Relaxed structures: amorphous SiO2/HfO2 with an oxide layer of 75% Mo and 25% Ac

Each slab has the added oxide between SiO2 below and HfO2 above. Learned potentials melted, quenched and relaxed it. DFT then relaxed only its middle, for up to 12 steps.

A slab (Ac2Hf24Mo6O117Si24), relaxed in r2SCAN:
173
Lattice="10.5 0 0 0 10.5 0 0 0 31" pbc="T T F"
O 9.89 1.242 5.415
O 2.17 0.05 5.455
O 4.675 0.869 5.48
O 7.197 1.579 5.657
O 4.207 8.718 5.817
O 5.341 3.475 5.936
Si 0.76 0.581 6.108
Si 3.661 10.243 6.085
Si 5.706 1.906 6.2
O 4.379 6.017 6.194
O 2.787 3.875 6.297
Si 8.631 1.666 6.408
Si 4.265 4.461 6.649
Si 4.683 7.5 6.807
O 0.191 9.733 6.814
O 1.183 1.843 7.033
O 8.65 3.185 6.997
O 0.354 4.46 6.965
O 6.298 7.531 7.069
Si 1.56 3.396 7.244
O 8.454 5.859 7.372
O 8.646 0.603 7.65
Si 9.352 4.511 7.601
O 3.704 10.429 7.71
O 5.608 1.663 7.817
Si 7.62 7.162 7.956
O 8.622 8.437 7.953
Si 9.533 9.768 7.957
O 3.813 7.754 8.163
O 4.452 4.374 8.274
Si 4.726 0.668 8.74
O 2.054 3.38 8.79
O 9.582 4.357 9.197
O 2.519 5.826 9.182
Si 3.207 4.375 9.318
O 10.309 10.011 9.319
O 7.167 6.837 9.487
O 5.603 10.058 9.54
Si 3.366 7.136 9.572
O 3.853 1.464 9.859
O 0.237 6.478 10.367
O 4.675 6.672 10.4
O 2.369 8.027 10.491
Si 10.283 4.927 10.551
Si 6.226 6.846 10.816
Si 0.15 10.354 10.842
O 3.55 4.16 10.876
O 1.687 0.337 10.959
O 0.958 3.982 11.19
Si 5.752 9.889 11.161
Si 3.158 0.943 11.25
O 9.54 0.937 11.337
Si 0.988 7.593 11.266
O 6.246 8.363 11.473
O 0.075 8.894 11.55
O 6.923 0.39 11.637
O 7.625 2.915 11.692
O 9.168 5.026 11.688
O 6.678 5.576 11.766
O 4.295 10.367 11.805
Si 8.126 1.388 12.02
Si 2.393 3.74 11.951
Si 7.791 4.452 12.245
O 2.805 2.189 12.251
O 1.298 7.027 12.745
O 2.378 4.653 13.298
O 8.406 1.278 13.617
O 8.009 4.316 13.866
Si 1.488 5.894 13.911
O 5.43 7.105 13.925
O 0.054 10.196 13.962
O 0.01 5.304 14.281
O 8.258 6.705 14.529
Si 9 5.214 14.838
Mo 9.464 0.762 15.091
O 2.153 6.736 15.122
Mo 6.622 7.309 15.096
Hf 0.873 8.945 15.28
O 6.859 9.098 15.311
O 10.256 2.193 15.453
O 3.244 2.598 15.671
O 2.455 9.846 15.836
O 7.734 0.719 16.037
O 10.293 7.451 16.267
O 8.923 4.892 16.41
O 10.172 10.084 16.383
O 6.084 6.349 16.471
O 5.084 8.928 17.037
Mo 6.555 10.16 16.979
O 5.262 3.741 17.112
O 5.031 0.889 17.152
Mo 3.854 2.616 17.224
Ac 3.561 6.174 17.154
Hf 3.411 9.917 17.556
O 0.999 5.459 17.756
Mo 10.046 6.596 17.812
O 2.499 8.144 18.013
O 7.505 9.116 18.002
O 2.867 3.915 18.078
O 8.261 6.799 18.115
O 2.738 1.314 18.212
O 7.278 0.995 18.376
Ac 7.328 4.516 18.355
O 0.103 7.697 19.04
O 5.213 6.824 19.34
Hf 1.378 4.467 19.608
O 9.854 5.203 19.563
O 5.508 2.426 19.683
O 0.417 2.625 19.674
O 3.303 9.834 19.682
Hf 6.963 7.9 19.787
O 0.759 9.99 19.893
O 8.036 2.819 20.047
Hf 1.95 8.217 20.023
O 6.114 9.939 19.983
Mo 6.979 1.286 20.091
O 2.617 6.117 20.099
Hf 1.883 1.208 20.157
O 7.444 6.04 20.381
O 2.737 3.187 20.553
O 8.572 8.259 20.963
O 8.437 0.686 21.127
Hf 4.455 6.435 21.179
Hf 9.22 6.035 21.338
Hf 4.552 9.803 21.327
Hf 4.442 2.756 21.386
Hf 9.678 2.881 21.355
Hf 9.899 9.706 21.35
O 3.332 8.147 21.544
O 3.329 0.961 21.587
O 0.557 4.509 21.664
O 5.188 4.598 21.667
O 5.846 7.994 21.679
O 0.601 8.054 21.73
O 0.491 1.128 21.82
O 5.878 1.128 21.797
O 8.515 4.386 22.026
O 4.67 2.788 23.436
O 9.921 2.782 23.432
O 4.663 6.298 23.44
O 9.915 6.292 23.433
O 4.661 9.795 23.437
O 9.911 9.793 23.431
O 1.948 2.79 23.625
O 7.197 2.79 23.624
O 1.941 6.292 23.631
O 7.189 6.293 23.634
O 1.939 9.793 23.631
O 7.189 9.791 23.633
Hf 0.826 1.042 23.917
Hf 6.076 1.042 23.92
Hf 0.832 4.538 23.915
Hf 6.081 4.539 23.921
Hf 0.826 8.043 23.917
Hf 6.074 8.043 23.925
Hf 3.413 2.79 25.019
Hf 8.665 2.787 25.015
Hf 3.412 6.292 25.022
Hf 8.664 6.29 25.018
Hf 3.409 9.793 25.021
Hf 8.662 9.791 25.017
O 2.262 1.045 25.446
O 4.705 1.042 25.394
O 7.514 1.043 25.445
O 9.955 1.037 25.39
O 2.268 4.539 25.445
O 4.708 4.541 25.39
O 7.52 4.538 25.445
O 9.959 4.536 25.384
O 2.262 8.043 25.445
O 4.703 8.047 25.397
O 7.515 8.041 25.448
O 9.955 8.042 25.388

A slab (Ac2Hf24Mo6O117Si24), relaxed in r2SCAN:
173
Lattice="10.5 0 0 0 10.5 0 0 0 31" pbc="T T F"
O 2.688 8.373 5.433
O 8.114 7.74 5.53
O 5.634 8.903 5.473
O 8.917 5.226 5.766
O 0.233 7.231 5.755
O 9.83 2.774 5.978
O 2.514 5.866 6.103
Si 4.132 8.754 6.135
O 7.098 3.295 6.182
Si 9.237 6.753 6.193
O 1.936 1.716 6.254
Si 1.753 7.309 6.281
Si 7.04 8.724 6.277
O 4.581 2.198 6.443
O 4.945 4.82 6.424
Si 8.638 3.799 6.479
O 7.721 10.191 6.496
O 3.812 10.216 6.743
O 10.269 0.332 6.849
Si 0.407 1.832 6.805
Si 5.612 3.394 6.847
Si 3.354 1.25 6.955
Si 3.883 5.871 6.998
O 4.424 7.41 7.023
Si 8.854 0.055 7.609
O 9.16 6.843 7.816
O 6.888 8.104 7.799
O 1.863 7.658 7.9
O 8.757 3.938 8.106
O 0.353 2.418 8.343
O 3.043 1.366 8.523
O 8.46 1.379 8.459
O 5.71 3.415 8.451
O 3.432 5.638 8.553
Si 8.254 7.881 8.671
O 9.001 9.326 8.653
Si 9.342 2.672 8.937
Si 2.546 6.866 9.178
Si 2.845 1.824 10.034
O 2.999 3.473 10.049
Si 6.145 3.629 9.998
O 1.337 6.187 9.987
O 7.062 4.957 10.068
O 7.827 7.471 10.147
O 3.532 7.639 10.228
O 6.863 2.27 10.537
O 9.307 2.811 10.557
O 9.47 5.595 10.676
O 1.377 1.75 10.794
Si 7.957 6.03 10.862
O 3.859 1.009 10.955
O 5.127 3.942 11.232
Si 0.44 5.773 11.25
Si 3.546 4.059 11.451
Si 8.121 2.269 11.558
Si 3.773 7.118 11.763
O 0.738 4.312 11.885
O 3.224 5.593 11.853
Si 1.184 2.765 12.075
O 8.587 0.843 12.168
O 0.499 7.028 12.287
O 5.278 7.149 12.344
O 7.639 6.182 12.427
O 2.792 3.087 12.575
O 2.874 8.156 12.647
O 7.74 3.203 12.846
Ac 3.563 0.641 13.206
O 0.46 1.856 13.159
Si 1.326 8.069 13.208
O 0.946 9.68 13.161
Si 6.315 6.34 13.335
Mo 9.761 0.157 13.495
O 5.383 2.103 13.593
O 8.974 9.159 13.569
Si 6.389 3.296 13.775
O 5.863 4.833 13.756
O 3.93 6.505 14.602
O 6.721 7.199 14.657
O 1.295 7.494 14.706
O 9.503 0.75 15.11
O 3.279 9.358 15.294
O 6.831 3.154 15.424
O 2.576 1.46 15.481
Mo 3.65 7.638 15.824
O 7.437 9.656 16.084
O 8.998 7.375 16.219
Mo 7.266 7.977 16.329
O 0.851 9.553 16.544
Hf 0.506 7.595 16.585
O 5.219 7.792 16.64
Mo 2.403 0.287 16.742
O 2.467 7.016 17.029
Mo 7.217 3.039 17.168
O 8.918 2.96 17.192
O 3.88 0.117 17.552
Ac 9.437 0.363 17.674
O 6.738 1.452 17.909
O 1.37 1.098 18.045
O 6.599 4.468 18.037
O 7.175 7.918 18.109
O 0.744 4.716 18.41
O 0.312 7.736 18.508
O 9.919 2.022 19.611
O 2.848 5.891 19.716
O 7.935 9.94 19.782
Mo 1.426 4.759 19.944
O 5.48 6.429 19.929
O 5.408 9.759 19.888
O 0.006 9.963 19.87
Hf 6.581 0.953 20.03
O 7.4 2.876 20.025
O 2.254 2.975 20.036
O 8.093 6.354 19.997
O 2.517 9.887 19.992
Hf 6.739 4.831 20.14
Hf 1.194 1.11 20.232
Hf 6.618 8.107 20.169
Hf 1.157 8.293 20.191
O 0.67 6.347 20.661
O 4.951 1.36 21.129
O 10.362 4.284 21.154
Hf 9.078 2.711 21.317
O 5.077 4.368 21.256
Hf 3.997 6.346 21.407
Hf 3.959 9.823 21.366
Hf 3.694 2.913 21.532
Hf 9.351 6.288 21.514
Hf 9.167 9.909 21.465
O 5.093 8.102 21.681
O 10.277 8.229 21.695
O 7.698 1.019 21.832
O 2.621 8 21.772
O 2.553 1.118 21.912
O 10.349 1.106 21.861
O 7.894 4.631 21.897
O 7.788 8.17 21.866
O 2.599 4.67 21.964
O 8.962 2.848 23.557
O 3.711 2.855 23.554
O 3.717 6.348 23.555
O 8.966 6.35 23.554
O 3.715 9.846 23.557
O 8.965 9.847 23.556
O 1.192 6.351 23.746
O 6.439 9.848 23.748
O 1.186 2.849 23.752
O 6.436 2.849 23.751
O 6.441 6.35 23.753
O 1.189 9.849 23.752
Hf 2.302 1.099 24.041
Hf 7.553 1.099 24.04
Hf 2.304 4.6 24.038
Hf 7.553 4.599 24.04
Hf 2.308 8.1 24.04
Hf 7.557 8.099 24.041
Hf 4.965 2.849 25.138
Hf 10.216 2.848 25.14
Hf 4.97 6.349 25.14
Hf 10.223 6.349 25.136
Hf 4.973 9.847 25.138
Hf 10.22 9.847 25.14
O 3.676 1.105 25.509
O 8.925 1.1 25.513
O 3.673 4.602 25.515
O 8.926 4.602 25.511
O 3.681 8.098 25.514
O 8.931 8.1 25.514
O 0.866 1.098 25.567
O 6.116 1.097 25.563
O 0.866 4.599 25.561
O 6.115 4.598 25.565
O 0.872 8.097 25.563
O 6.122 8.1 25.566

A slab (Ac2Hf24Mo6O117Si24), relaxed in r2SCAN:
173
Lattice="10.5 0 0 0 10.5 0 0 0 31" pbc="T T F"
O 8.064 9.692 5.368
O 6.904 7.275 5.61
O 8.141 2.042 5.81
O 1.685 6.778 5.879
O 9.667 7.594 5.884
O 1.143 9.414 5.873
O 4.306 6.373 6.006
Si 8.178 8.204 6.074
O 1.596 1.596 6.187
O 2.412 4.269 6.247
Si 8.206 0.493 6.363
Si 0.683 7.931 6.407
Si 2.838 5.842 6.533
O 10.346 3.455 6.562
Si 5.647 7.048 6.662
Si 0.858 0.258 6.755
Si 1.409 3.101 6.82
O 9.749 0.4 6.877
Si 8.802 3.103 6.886
O 8.108 4.556 7.061
O 5.395 8.51 7.391
O 6.993 0.261 7.458
O 7.948 8.412 7.694
O 6.148 6.028 7.81
O 0.767 7.976 8.037
O 2.857 6.079 8.127
Si 6.639 9.309 8.126
O 8.52 2.298 8.283
O 1.36 10.481 8.278
O 1.627 2.932 8.407
Si 7.375 5.182 8.378
Si 0.899 9.18 9.128
O 6.852 3.969 9.312
O 3.708 3.926 9.449
O 8.237 6.112 9.412
Si 3.307 5.492 9.546
Si 7.821 2.72 9.658
Si 2.593 2.79 9.723
O 6.34 9.523 9.667
O 10.022 9.563 9.924
O 4.608 6.187 10.148
O 3.415 1.45 10.178
O 6.947 1.535 10.237
O 1.934 8.713 10.266
O 2.022 5.663 10.535
O 9.004 3.141 10.665
Si 6.673 0.082 10.844
Si 8.023 6.551 10.977
O 1.753 3.152 11.069
O 6.626 7.281 11.297
O 4.293 8.46 11.288
Si 5.058 7.058 11.422
O 9.159 7.61 11.39
Si 9.376 9.213 11.383
Si 2.756 8.794 11.645
O 7.981 10.036 11.608
Si 3.855 0.939 11.665
Si 1.532 4.631 11.7
O 5.361 0.329 11.754
O 8.003 5.238 11.919
Si 9.075 4.04 12.002
O 10.496 4.77 12.093
O 2.797 10.328 12.17
O 10.364 9.651 12.581
O 3.932 2.147 12.799
O 4.579 6.381 12.821
O 2.291 7.714 12.765
O 2.379 5.008 13.024
O 8.761 3.063 13.219
Si 3.071 6.425 13.422
O 0.821 1.361 13.74
Mo 10.34 0.086 14.248
O 6.591 2.053 14.247
Mo 4.769 1.916 14.446
Si 8.156 2.501 14.592
O 8.676 9.182 14.618
O 6.07 8.022 14.89
O 4.232 0.418 15.025
O 9.002 1.209 15.037
O 2.994 6.554 15.036
O 0.229 5.752 15.411
O 0.804 9.783 15.428
O 4.285 3.109 15.592
O 8.138 3.664 15.685
Mo 7.369 8.726 15.724
O 8.224 6.786 16.017
O 6.643 10.391 16.131
Mo 1.646 6.085 16.278
Mo 8.23 5.188 16.806
O 2.167 1.603 16.965
O 2.129 4.592 17.083
O 1.407 7.516 17.294
Ac 2.741 9.903 17.301
O 7.597 8.673 17.637
Hf 3.341 2.888 17.682
O 6.805 5.083 17.674
O 9.556 5.019 17.952
O 4.774 1.361 18.125
O 4.835 8.92 18.162
Hf 6.334 10.256 18.155
O 4.28 4.744 18.512
Ac 9.558 8.368 19.265
O 8.014 0.218 19.421
O 2.836 2.688 19.587
O 8.284 6.42 19.808
O 3.074 10.159 19.795
O 0.344 10.447 19.77
O 0.285 3.151 19.941
O 8.272 3.184 19.867
O 0.465 6.453 19.889
O 3.238 6.745 19.953
O 5.643 6.657 19.955
O 5.619 10.239 20.134
Hf 9.537 1.526 20.227
O 5.338 3.316 20.236
Hf 9.595 4.895 20.222
Mo 4.499 5.18 20.181
Hf 4.332 1.425 20.335
Hf 4.377 8.46 20.26
O 3.057 4.777 21.32
O 8.151 8.556 21.306
Hf 1.714 3.098 21.369
Hf 1.703 6.74 21.402
Hf 7.152 6.72 21.435
Hf 1.659 10.158 21.382
Hf 7.011 3.237 21.459
Hf 7.113 10.239 21.503
O 2.908 1.398 21.749
O 2.923 8.502 21.662
O 8.238 1.433 21.763
O 8.238 4.915 21.794
O 5.699 5.057 21.849
O 0.456 8.432 21.803
O 0.377 1.445 21.873
O 5.698 1.467 21.918
O 0.505 4.893 21.887
O 5.675 8.409 21.887
O 1.58 3.196 23.55
O 1.584 6.691 23.55
O 1.58 10.189 23.549
O 6.836 3.192 23.558
O 6.835 6.686 23.555
O 6.829 10.195 23.557
O 4.305 3.192 23.743
O 9.557 6.695 23.747
O 9.55 10.192 23.741
O 9.556 3.196 23.754
O 4.308 6.692 23.751
O 4.304 10.194 23.752
Hf 0.166 1.442 24.03
Hf 5.42 1.444 24.041
Hf 0.171 4.946 24.035
Hf 5.422 4.941 24.038
Hf 0.17 8.445 24.031
Hf 5.418 8.443 24.038
Hf 2.832 3.191 25.134
Hf 8.084 3.193 25.145
Hf 2.832 6.691 25.137
Hf 8.085 6.692 25.139
Hf 2.829 10.191 25.136
Hf 8.084 10.191 25.138
O 1.533 1.442 25.502
O 6.786 1.446 25.517
O 1.534 4.947 25.512
O 6.787 4.942 25.516
O 1.537 8.444 25.506
O 6.789 8.441 25.508
O 3.974 1.446 25.562
O 9.228 1.437 25.558
O 3.977 4.938 25.557
O 9.23 4.947 25.563
O 3.978 8.441 25.562
O 9.231 8.444 25.559

A slab (Ac2Hf24Mo6O117Si24), relaxed in r2SCAN:
173
Lattice="10.5 0 0 0 10.5 0 0 0 31" pbc="T T F"
O 3.106 8.949 5.377
O 0.48 10.253 5.406
O 5.95 8.423 5.528
O 4.925 0.256 5.857
O 8.492 9.428 5.964
O 8.967 1.576 6.106
Si 4.584 9.181 6.054
Si 1.683 9.349 6.1
O 7.892 6.78 6.203
Si 9.61 0.079 6.284
Si 7.364 8.308 6.372
O 0.907 7.991 6.493
O 6.48 2.259 6.62
O 8.209 4.13 6.796
O 10.202 5.732 6.915
Si 8.014 2.541 7.028
Si 5.309 1.259 7.061
Si 8.597 5.654 7.147
O 3.987 2.076 7.43
O 2.145 10.183 7.412
Si 0.682 6.831 7.571
O 4.511 8.769 7.649
O 10.131 0.107 7.841
O 2.105 6.207 7.943
O 7.072 8.589 7.955
O 5.833 0.377 8.324
Si 1.116 0.447 8.405
O 1.533 2.036 8.39
O 8.243 2.182 8.6
Si 3.064 2.583 8.628
Si 5.747 9.278 8.594
O 3.358 4.165 8.695
O 8.265 6.064 8.696
O 0.012 7.313 8.976
Si 2.675 5.5 9.263
Si 9.291 6.605 9.822
O 1.227 10.431 9.911
Si 8.444 1.697 10.109
O 3.515 2.014 10.088
O 3.412 6.719 10.093
O 5.63 8.999 10.146
O 1.648 4.934 10.416
O 10.024 1.904 10.481
O 8.218 0.161 10.702
O 9.486 5.304 10.802
O 8.717 7.753 10.784
O 7.488 2.603 11.049
Si 0.563 0.809 11.083
Si 2.917 7.385 11.538
Si 3.115 2.137 11.648
Si 5.593 8.77 11.739
O 1.613 8.241 11.807
O 1.639 1.579 11.947
Si 1.965 4.816 12.027
O 6.547 7.52 12.136
O 4.093 8.367 12.111
O 3.052 3.629 12.224
O 10.392 10.325 12.166
Si 8.765 10.401 12.247
Si 8.153 7.623 12.304
Si 9.492 5.036 12.413
O 4.021 1.151 12.49
O 2.795 6.093 12.543
O 6.038 10.129 12.529
Si 7.656 2.555 12.674
O 0.531 4.648 12.785
O 8.498 3.889 13.002
O 8.453 9.037 13.012
O 8.508 1.237 13.114
O 8.899 6.412 13.069
Si 5.34 0.863 13.349
O 6.216 2.241 13.341
Ac 1.75 9.246 14.014
O 4.853 0.344 14.785
O 3.778 8.06 14.848
O 6.564 8.043 14.854
O 1.093 6.881 15.046
O 2.127 1.095 15.259
O 5.375 5.452 15.392
O 2.44 4.117 15.546
O 4.606 2.852 15.648
Mo 5.206 7.368 15.595
O 10.208 9.525 15.587
O 7.59 3.414 15.963
O 10.397 4.34 16.004
Mo 4.235 4.388 16.337
Mo 3.949 0.821 16.436
Hf 1.394 2.586 16.391
Mo 1.32 5.802 16.382
O 3.148 6.026 16.745
O 10.079 1.622 16.777
Mo 8.784 3.976 17.022
O 3.392 9.769 16.958
Mo 10.037 10.319 17.12
O 5.346 7.76 17.287
O 5.356 0.907 17.457
O 2.927 1.997 17.496
O 8.267 5.471 17.709
O 0.748 6.671 17.722
O 1.331 4.013 18.037
O 4.745 4.251 18.048
O 8.613 9.763 17.969
O 0.976 9.895 18.074
O 8.702 3.087 18.613
Ac 5.015 9.418 19.041
O 6.996 8.09 19.733
O 6.803 0.323 19.918
Hf 1.347 4.685 19.857
O 10.051 5.81 19.911
O 3.102 5.897 19.855
O 3.001 0.257 19.952
O 9.969 0.582 19.988
Hf 4.639 4.493 20.127
Hf 8.5 4.499 20.114
O 6.575 5.274 20.101
O 10.13 8.515 20.059
Hf 8.357 9.502 20.231
Hf 1.149 9.923 20.168
O 2.782 3.406 20.624
O 10.479 3.463 20.72
O 5.114 2.672 20.798
O 4.82 8.021 21.207
O 8.061 2.878 21.311
Hf 3.27 1.59 21.395
Hf 6.636 6.981 21.374
O 1.704 8.371 21.367
Hf 6.577 1.48 21.474
Hf 9.869 1.81 21.528
Hf 10.112 7.066 21.487
Hf 3.141 7.003 21.565
O 8.326 8.167 21.824
O 1.302 0.757 21.863
O 4.769 5.539 21.949
O 8.434 5.656 21.919
O 1.333 5.78 21.934
O 4.849 0.448 22.021
O 8.351 0.356 21.995
O 3.094 1.601 23.609
O 6.595 1.601 23.612
O 10.096 1.602 23.612
O 6.596 6.849 23.615
O 3.097 6.853 23.618
O 10.099 6.853 23.615
O 3.099 4.326 23.807
O 6.598 4.322 23.809
O 10.099 4.326 23.812
O 3.099 9.574 23.81
O 6.599 9.572 23.807
O 10.097 9.574 23.809
Hf 1.347 0.189 24.093
Hf 4.849 0.187 24.092
Hf 8.349 0.189 24.096
Hf 1.348 5.441 24.1
Hf 4.849 5.439 24.098
Hf 8.348 5.438 24.097
Hf 3.098 2.851 25.195
Hf 6.597 2.85 25.198
Hf 10.098 2.85 25.198
Hf 3.097 8.103 25.203
Hf 6.598 8.101 25.199
Hf 10.097 8.102 25.2
O 1.347 1.556 25.565
O 4.848 1.555 25.563
O 8.349 1.555 25.57
O 1.351 3.996 25.622
O 4.848 3.997 25.623
O 8.347 3.996 25.624
O 1.347 6.807 25.573
O 4.849 6.806 25.571
O 8.348 6.806 25.568
O 1.347 9.249 25.622
O 4.849 9.248 25.623
O 8.346 9.247 25.623

A slab (Ac2Hf24Mo6O117Si24), relaxed in r2SCAN:
173
Lattice="10.5 0 0 0 10.5 0 0 0 31" pbc="T T F"
O 5.563 3.87 5.416
O 8.309 4.967 5.43
O 2.836 3.386 5.65
O 0.028 6.51 5.689
O 0.514 9.245 5.805
O 0.252 3.848 5.913
O 1.137 1.319 6.107
Si 7.028 4.199 6.117
Si 9.777 5.136 6.151
O 6.629 0.207 6.31
O 9.182 0.542 6.329
O 7.637 2.713 6.326
Si 4.324 3.213 6.292
O 4.456 1.588 6.42
Si 1.472 2.885 6.386
Si 0.607 7.782 6.519
O 4.326 9.26 6.469
Si 0.201 0.11 6.64
Si 7.81 1.194 6.825
O 2.194 7.564 6.837
Si 5.103 0.162 6.862
O 6.644 5.121 7.412
Si 3.623 8.075 7.408
O 4.559 6.758 7.622
O 4.365 4.037 7.714
O 9.522 5.233 7.739
O 10.154 7.907 7.843
O 1.792 2.909 7.978
Si 5.218 5.362 8.181
O 0.399 10.289 8.262
O 7.838 1.337 8.427
O 5.194 0.178 8.469
O 3.38 8.829 8.834
Si 10.381 8.952 9.075
Si 9.376 4.71 9.242
O 8.059 3.812 9.449
Si 1.57 3.271 9.506
Si 4.47 9.774 9.576
O 0.038 3.693 9.67
Si 7.822 2.235 9.793
O 5.415 5.615 9.755
O 8.971 9.118 9.876
O 2.443 4.555 9.991
O 0.769 8.059 10.142
O 9.471 6.014 10.179
O 5.585 8.851 10.283
O 1.858 2.064 10.535
O 6.387 2.272 10.541
O 3.81 0.221 10.678
O 8.871 1.681 10.888
Si 0.023 6.884 11.039
Si 5.16 5.789 11.355
Si 2.378 5.051 11.548
Si 8.934 9.048 11.513
O 3.607 6.062 11.729
O 1.045 5.931 11.825
Si 5.929 8.649 11.852
O 10.004 10.168 11.945
Si 6.034 2.852 12.031
O 5.489 4.357 11.982
O 5.95 7.036 12.038
O 9.584 7.667 12.117
O 7.442 9.202 12.097
Si 1.838 2.2 12.166
Si 4.113 0.453 12.253
Si 9.57 1.182 12.262
O 2.383 3.715 12.483
O 5.018 1.74 12.574
O 0.309 2.118 12.658
O 4.868 9.566 12.707
O 2.676 0.973 12.827
O 7.235 2.967 13.082
O 8.651 0.954 13.562
O 0.91 9.584 14.416
Mo 7.349 1.783 14.617
O 6.297 0.472 14.997
O 4.537 7.117 15.142
O 5.684 3.031 15.361
Ac 10.167 7.596 15.424
O 1.857 6.417 15.513
O 8.31 6.036 15.684
Mo 1.484 10.382 15.879
O 8.317 2.14 15.969
O 0.894 1.53 16.063
O 3.273 10.072 16.067
Mo 3.447 6.509 16.284
O 8.433 9.306 16.363
O 4.003 4.915 16.862
Mo 5.242 3.242 17.042
O 0.565 9.43 17.042
O 5.879 9.875 17.282
O 3.771 2.318 17.442
O 9.388 4.12 17.363
Mo 8.287 5.44 17.356
O 6.615 4.714 17.489
O 6.429 2.135 17.73
O 9.718 6.841 17.684
O 3.283 7.71 17.701
O 6.871 7.466 17.829
Mo 7.436 9.211 17.769
Hf 3.924 9.776 17.986
Ac 10.067 1.755 18.29
O 2.333 0.282 18.689
O 7.909 0.191 18.915
O 4.851 0.613 19.396
O 1.393 5.814 19.428
O 8.243 5.757 19.406
O 1.432 2.95 19.46
O 8.343 8.384 19.539
O 4.749 8.573 19.531
O 8.291 2.876 19.623
O 4.903 3.223 19.552
O 4.821 6.016 19.628
O 1.338 8.325 19.633
Hf 3.167 1.952 19.676
Hf 10.2 7.008 19.699
Hf 6.567 1.882 19.812
Hf 3.023 7.011 19.923
Hf 6.569 6.983 19.935
O 10.174 0.279 20.533
Hf 1.278 4.331 20.998
Hf 1.339 9.74 21.027
Hf 8.47 9.782 21.009
Hf 8.415 4.305 21.059
Hf 4.825 4.54 21.105
O 10.058 5.605 21.133
Hf 4.846 9.823 21.119
O 3.023 0.431 21.183
O 6.686 0.37 21.213
O 3.025 5.588 21.34
O 6.654 5.564 21.338
O 3.118 3.087 21.463
O 6.548 3.066 21.522
O 3.148 8.347 21.509
O 6.537 8.332 21.472
O 10.059 8.376 21.49
O 10.111 3.162 21.577
O 1.344 4.256 23.169
O 4.843 4.255 23.169
O 8.346 4.261 23.175
O 1.335 9.506 23.156
O 4.84 9.503 23.155
O 8.338 9.507 23.156
O 1.339 1.729 23.36
O 4.842 1.728 23.358
O 8.341 1.733 23.364
O 1.344 6.976 23.353
O 4.842 6.974 23.353
O 8.343 6.979 23.361
Hf 3.091 2.844 23.649
Hf 3.093 8.093 23.635
Hf 6.591 8.092 23.639
Hf 10.094 8.095 23.637
Hf 6.591 2.847 23.654
Hf 10.092 2.847 23.657
Hf 1.338 0.254 24.744
Hf 4.84 0.254 24.742
Hf 8.339 0.254 24.745
Hf 1.345 5.51 24.751
Hf 4.843 5.508 24.752
Hf 8.345 5.511 24.757
O 3.095 4.213 25.124
O 6.593 4.213 25.129
O 10.1 4.214 25.132
O 3.09 9.461 25.107
O 6.588 9.46 25.112
O 10.087 9.46 25.112
O 3.09 1.402 25.173
O 6.588 1.401 25.176
O 10.089 1.401 25.178
O 3.093 6.658 25.172
O 6.591 6.656 25.173
O 10.097 6.657 25.171
